Relaxed structures from a DFT study of Ni substituting for Si at the (112)[1-10] symmetric tilt grain boundary in C11b MoSi2

They can include metastable forms and reference structures, such as a clean host or a free molecule. Learned potentials proposed many of the starting structures, and made any amorphous part.

A bicrystal and its third vector (Mo56NiSi111), relaxed in r2SCAN:
168
Lattice="9.056 0 0 4.528 9.0347 0 0 0 28.1568" pbc="T T T"
Mo 1.131 0.517 0
Mo 5.659 0.517 0
Mo 5.659 5.035 0
Mo 10.187 5.035 0
Si 3.395 4.016 1.13
Si 7.923 4.016 1.131
Si 7.923 8.534 1.131
Si 12.451 8.534 1.131
Si 5.659 2.735 1.344
Si 10.187 2.734 1.344
Si 5.659 7.252 1.344
Si 10.187 7.252 1.343
Mo 3.395 1.694 2.198
Mo 7.923 1.694 2.199
Mo 3.395 6.212 2.198
Mo 7.923 6.212 2.198
Si 5.659 0.558 2.747
Si 5.659 5.076 2.749
Si 10.187 5.075 2.747
Si 1.131 0.558 2.75
Si 3.395 3.956 3.555
Si 7.923 3.956 3.555
Si 7.923 8.473 3.556
Si 12.452 8.474 3.557
Mo 5.659 2.819 4.085
Mo 10.187 2.818 4.087
Mo 5.659 7.337 4.088
Mo 10.187 7.337 4.086
Si 3.395 1.699 4.743
Si 7.924 1.699 4.745
Si 3.396 6.217 4.744
Si 7.923 6.216 4.744
Si 5.659 0.55 5.411
Si 1.131 0.55 5.425
Si 5.66 5.069 5.414
Si 10.187 5.067 5.409
Mo 3.395 3.949 6.081
Mo 7.924 3.949 6.082
Mo 7.922 8.467 6.083
Mo 12.452 8.469 6.085
Si 5.66 2.829 6.703
Si 10.187 2.825 6.705
Si 5.659 7.347 6.71
Si 10.187 7.345 6.702
Si 3.393 1.677 7.391
Si 7.925 1.68 7.402
Si 3.397 6.203 7.398
Si 7.923 6.201 7.398
Mo 1.132 0.556 8.027
Mo 5.657 0.557 8.001
Mo 5.659 5.075 8.004
Mo 10.19 5.076 7.995
Si 3.398 3.96 8.687
Si 7.922 3.959 8.691
Si 7.916 8.477 8.704
Si 12.457 8.478 8.707
Si 10.186 2.795 9.339
Si 10.186 7.319 9.344
Si 5.663 2.812 9.353
Si 5.659 7.343 9.37
Mo 3.396 1.685 9.997
Mo 7.924 1.681 9.998
Mo 3.397 6.205 9.993
Mo 7.922 6.206 9.99
Si 5.672 0.535 10.531
Si 10.188 5.055 10.529
Si 5.665 5.091 10.556
Si 1.124 0.554 10.68
Si 7.936 3.936 11.345
Si 3.404 3.956 11.344
Si 7.897 8.464 11.372
Si 12.468 8.469 11.387
Mo 5.67 2.802 11.87
Mo 10.192 2.861 11.866
Mo 5.657 7.297 11.919
Mo 10.181 7.312 11.876
Si 3.444 1.731 12.617
Si 3.374 6.247 12.733
Si 7.94 6.262 12.74
Si 8.03 1.697 12.756
Si 5.645 0.484 12.937
Si 10.19 5.017 12.946
Si 5.675 4.986 12.952
Ni 1.762 1.762 14.078
Mo 7.981 3.945 14.078
Mo 3.398 4.005 14.078
Mo 12.249 8.401 14.078
Mo 8.008 8.451 14.078
Si 5.554 8.77 14.079
Si 5.645 0.484 15.219
Si 5.675 4.986 15.205
Si 10.19 5.017 15.211
Si 8.03 1.697 15.4
Si 3.374 6.247 15.423
Si 7.94 6.262 15.417
Si 3.444 1.731 15.54
Mo 5.657 7.297 16.238
Mo 5.67 2.802 16.287
Mo 10.192 2.861 16.291
Mo 10.181 7.312 16.281
Si 7.936 3.936 16.811
Si 3.404 3.956 16.813
Si 7.897 8.464 16.784
Si 12.469 8.469 16.77
Si 1.124 0.554 17.477
Si 5.672 0.535 17.626
Si 5.665 5.091 17.6
Si 10.188 5.055 17.627
Mo 3.396 1.685 18.16
Mo 7.924 1.681 18.159
Mo 3.397 6.205 18.163
Mo 7.922 6.206 18.166
Si 5.663 2.812 18.804
Si 10.186 2.795 18.818
Si 5.66 7.343 18.787
Si 10.186 7.319 18.813
Si 3.398 3.96 19.469
Si 7.922 3.959 19.466
Si 7.916 8.477 19.452
Si 12.457 8.478 19.45
Mo 1.132 0.556 20.13
Mo 5.657 0.557 20.155
Mo 5.659 5.075 20.153
Mo 10.19 5.076 20.162
Si 3.393 1.677 20.766
Si 7.925 1.68 20.755
Si 3.397 6.203 20.759
Si 7.923 6.201 20.758
Si 5.659 7.347 21.446
Si 5.66 2.829 21.453
Si 10.187 2.825 21.452
Si 10.187 7.345 21.454
Mo 3.395 3.949 22.076
Mo 7.924 3.949 22.075
Mo 7.922 8.467 22.074
Mo 12.452 8.468 22.072
Si 5.659 0.55 22.746
Si 1.131 0.55 22.732
Si 5.66 5.069 22.743
Si 10.187 5.067 22.748
Si 3.395 1.699 23.413
Si 7.923 1.699 23.412
Si 3.396 6.217 23.413
Si 7.923 6.216 23.413
Mo 5.659 2.819 24.072
Mo 10.187 2.819 24.069
Mo 5.659 7.337 24.069
Mo 10.187 7.337 24.071
Si 3.395 3.956 24.602
Si 7.923 3.956 24.601
Si 7.922 8.473 24.6
Si 12.452 8.474 24.599
Si 1.131 0.558 25.406
Si 5.659 0.558 25.41
Si 5.659 5.076 25.408
Si 10.187 5.075 25.409
Mo 3.395 1.694 25.958
Mo 7.923 1.694 25.958
Mo 3.395 6.212 25.958
Mo 7.923 6.212 25.958
Si 5.659 2.735 26.813
Si 10.187 2.734 26.813
Si 5.659 7.252 26.813
Si 10.187 7.252 26.814
Si 3.395 4.016 27.026
Si 7.923 4.016 27.026
Si 7.923 8.534 27.026
Si 12.451 8.534 27.026
